Relaxed structures: K(110) on TaN(110) (rock salt structure)

The metal film is strained to fit the substrate, and the learned potential PET-MAD placed it. DFT then relaxed the substrate's upper half and the film's two nearest planes, with the rest of the film rigid.

The substrate's slab alone (54 N and 54 Ta atoms), relaxed in r2SCAN+rVV10:
108
Lattice="3.1021 8.7741 0 -12.4084 4.387 0 0 0 32.724" pbc="T T F"
N -6.204 2.274 5.5
N -3.102 2.274 5.5
N 0 2.274 5.5
N -9.306 6.661 5.5
N -6.204 6.661 5.5
N -3.102 6.661 5.5
N 0 6.661 5.5
N -9.306 11.048 5.5
N -6.204 11.048 5.5
Ta 0 0.008 5.679
Ta -9.306 4.395 5.679
Ta -6.204 4.395 5.679
Ta -3.102 4.395 5.679
Ta 0 4.395 5.679
Ta -9.306 8.782 5.679
Ta -6.204 8.782 5.679
Ta -3.102 8.782 5.679
Ta 0 8.782 5.679
Ta -4.653 2.477 6.866
Ta -1.551 2.477 6.866
Ta -10.857 6.864 6.866
Ta -7.755 6.864 6.866
Ta -4.653 6.864 6.866
Ta -1.551 6.864 6.866
Ta 1.551 6.864 6.866
Ta -7.755 11.251 6.866
Ta -4.653 11.251 6.866
N -10.857 4.756 7.075
N -7.755 4.756 7.075
N -4.653 4.756 7.075
N -1.551 4.756 7.075
N 1.551 4.756 7.075
N -7.755 9.143 7.075
N -4.653 9.143 7.075
N -1.551 9.143 7.075
N 1.551 9.143 7.075
Ta 0 0 8.581
N -6.204 2.193 8.581
N -3.102 2.193 8.581
N 0 2.193 8.581
Ta -9.306 4.387 8.581
Ta -6.204 4.387 8.581
Ta -3.102 4.387 8.581
Ta 0 4.387 8.581
N -9.306 6.58 8.581
N -6.204 6.58 8.581
N -3.102 6.58 8.581
N 0 6.581 8.581
Ta -9.306 8.774 8.581
Ta -6.204 8.774 8.581
Ta -3.102 8.774 8.581
Ta 0 8.774 8.581
N -9.306 10.968 8.581
N -6.204 10.968 8.581
Ta -10.816 6.88 10.037
Ta -1.509 6.88 10.037
Ta -4.611 11.267 10.036
Ta -1.587 2.435 10.067
Ta -4.66 2.483 10.056
N -10.847 4.667 10.081
N -4.632 4.667 10.144
N -1.54 4.667 10.082
Ta -4.689 6.822 10.067
Ta -7.762 6.87 10.055
Ta 1.543 6.87 10.055
N -7.734 9.054 10.143
N -4.643 9.054 10.082
N 1.574 9.055 10.144
Ta -7.791 11.209 10.067
N -7.787 4.682 10.153
N 1.519 4.682 10.153
N -1.584 9.069 10.153
N -3.09 2.234 11.615
N -6.263 2.295 11.606
N 0.022 2.315 11.601
N -6.192 6.62 11.616
N -9.364 6.682 11.606
N -3.079 6.701 11.6
N -0.058 6.681 11.606
N -9.294 11.008 11.615
N -6.181 11.087 11.6
Ta -12.305 4.509 11.79
Ta -9.395 4.501 11.842
Ta -2.999 4.508 11.791
Ta -0.087 4.502 11.842
Ta -6.101 8.894 11.79
Ta -3.19 8.889 11.842
Ta -6.238 4.488 11.858
Ta -9.34 8.875 11.856
Ta -0.032 8.875 11.853
Ta -4.689 2.534 12.992
N -7.778 4.554 13.046
N 1.529 4.558 13.045
Ta -7.792 6.927 12.993
Ta 1.515 6.927 12.993
N -1.573 8.944 13.046
Ta -1.512 2.473 13.066
Ta -10.866 6.426 13.124
Ta -1.56 6.432 13.122
Ta -4.614 6.859 13.066
Ta -4.663 10.817 13.122
Ta -7.716 11.244 13.066
N -4.642 4.582 13.169
N -7.745 8.972 13.172
N 1.561 8.972 13.17
N -10.855 4.461 13.514
N -1.549 4.465 13.512
N -4.652 8.851 13.512

The strained film alone (24 K atoms), relaxed in r2SCAN+rVV10:
24
Lattice="3.1021 8.7741 0 -12.4084 4.387 0 0 0 32.724" pbc="T T F"
K 0.766 4.47 15.668
K -3.677 4.559 15.725
K -2.252 8.954 15.658
K 2.461 8.837 15.782
K -8.487 4.585 15.878
K -6.765 8.938 15.863
K -0.628 6.903 19.52
K -2.159 2.501 19.572
K -5.693 5.739 19.603
K -9.492 8.217 19.595
K -4.116 10.135 19.616
K -7.906 12.601 19.735
K -4.748 1.79 23.394
K 0.422 3.252 23.394
K -8.367 4.715 23.394
K -3.197 6.177 23.394
K 1.973 7.639 23.394
K -6.816 9.102 23.394
K -2.163 2.521 27.143
K -10.952 3.984 27.143
K -5.782 5.446 27.143
K -0.612 6.908 27.143
K -9.401 8.371 27.143
K -4.231 9.833 27.143

The substrate's slab alone (54 N and 54 Ta atoms), relaxed in r2SCAN+rVV10:
108
Lattice="3.1021 8.7741 0 -12.4084 4.387 0 0 0 32.724" pbc="T T F"
N -6.204 2.274 5.5
N -3.102 2.274 5.5
N 0 2.274 5.5
N -9.306 6.661 5.5
N -6.204 6.661 5.5
N -3.102 6.661 5.5
N 0 6.661 5.5
N -9.306 11.048 5.5
N -6.204 11.048 5.5
Ta 0 0.008 5.679
Ta -9.306 4.395 5.679
Ta -6.204 4.395 5.679
Ta -3.102 4.395 5.679
Ta 0 4.395 5.679
Ta -9.306 8.782 5.679
Ta -6.204 8.782 5.679
Ta -3.102 8.782 5.679
Ta 0 8.782 5.679
Ta -4.653 2.477 6.866
Ta -1.551 2.477 6.866
Ta -10.857 6.864 6.866
Ta -7.755 6.864 6.866
Ta -4.653 6.864 6.866
Ta -1.551 6.864 6.866
Ta 1.551 6.864 6.866
Ta -7.755 11.251 6.866
Ta -4.653 11.251 6.866
N -10.857 4.756 7.075
N -7.755 4.756 7.075
N -4.653 4.756 7.075
N -1.551 4.756 7.075
N 1.551 4.756 7.075
N -7.755 9.143 7.075
N -4.653 9.143 7.075
N -1.551 9.143 7.075
N 1.551 9.143 7.075
Ta 0 0 8.581
N -6.204 2.193 8.581
N -3.102 2.193 8.581
N 0 2.193 8.581
Ta -9.306 4.387 8.581
Ta -6.204 4.387 8.581
Ta -3.102 4.387 8.581
Ta 0 4.387 8.581
N -9.306 6.58 8.581
N -6.204 6.58 8.581
N -3.102 6.58 8.581
N 0 6.581 8.581
Ta -9.306 8.774 8.581
Ta -6.204 8.774 8.581
Ta -3.102 8.774 8.581
Ta 0 8.774 8.581
N -9.306 10.968 8.581
N -6.204 10.968 8.581
Ta -4.656 2.453 10.082
Ta -1.554 2.453 10.082
N -10.856 4.663 10.104
N -7.754 4.663 10.104
N -4.652 4.663 10.104
N -1.55 4.663 10.104
N 1.553 4.663 10.104
Ta -10.86 6.84 10.082
Ta -7.758 6.84 10.082
Ta -4.656 6.84 10.082
Ta -1.554 6.84 10.082
Ta 1.548 6.84 10.082
N -7.754 9.05 10.104
N -4.652 9.05 10.104
N -1.55 9.05 10.104
N 1.552 9.05 10.104
Ta -7.758 11.227 10.082
Ta -4.656 11.227 10.082
N -3.101 2.104 11.582
N 0.001 2.104 11.583
N -9.306 6.491 11.582
N -6.203 6.491 11.583
N -3.101 6.491 11.582
N 0.001 6.491 11.582
N -9.306 10.878 11.582
N -6.203 10.878 11.582
N -3.101 10.878 11.582
Ta -12.403 4.384 11.81
Ta -9.301 4.384 11.81
Ta -6.199 4.384 11.81
Ta -3.097 4.384 11.81
Ta 0.005 4.384 11.81
Ta -9.301 8.771 11.81
Ta -6.199 8.771 11.81
Ta -3.097 8.771 11.81
Ta 0.005 8.771 11.81
Ta -4.65 2.448 12.995
Ta -1.548 2.448 12.995
Ta -10.854 6.835 12.995
Ta -7.752 6.834 12.995
Ta -4.65 6.834 12.995
Ta -1.548 6.834 12.995
Ta 1.555 6.834 12.995
Ta -7.752 11.222 12.995
Ta -4.65 11.222 12.995
N -10.854 4.586 13.18
N -7.752 4.586 13.18
N -4.65 4.586 13.18
N -1.548 4.586 13.18
N 1.555 4.586 13.18
N -7.752 8.973 13.179
N -4.65 8.973 13.179
N -1.548 8.973 13.179
N 1.555 8.973 13.179

The strained film alone (24 K atoms), relaxed in r2SCAN+rVV10:
24
Lattice="3.1021 8.7741 0 -12.4084 4.387 0 0 0 32.724" pbc="T T F"
K -4.558 1.906 15.412
K 0.612 3.368 15.412
K -8.177 4.831 15.412
K -3.007 6.293 15.412
K 2.163 7.755 15.412
K -6.626 9.218 15.412
K -1.973 2.637 19.161
K -10.762 4.1 19.161
K -5.592 5.562 19.161
K -0.422 7.024 19.161
K -9.211 8.487 19.161
K -4.041 9.949 19.161
K -4.558 1.906 22.91
K 0.612 3.368 22.91
K -8.177 4.831 22.91
K -3.007 6.293 22.91
K 2.163 7.755 22.91
K -6.626 9.218 22.91
K -1.973 2.637 26.659
K -10.762 4.1 26.659
K -5.592 5.562 26.659
K -0.422 7.024 26.659
K -9.211 8.487 26.659
K -4.041 9.949 26.659
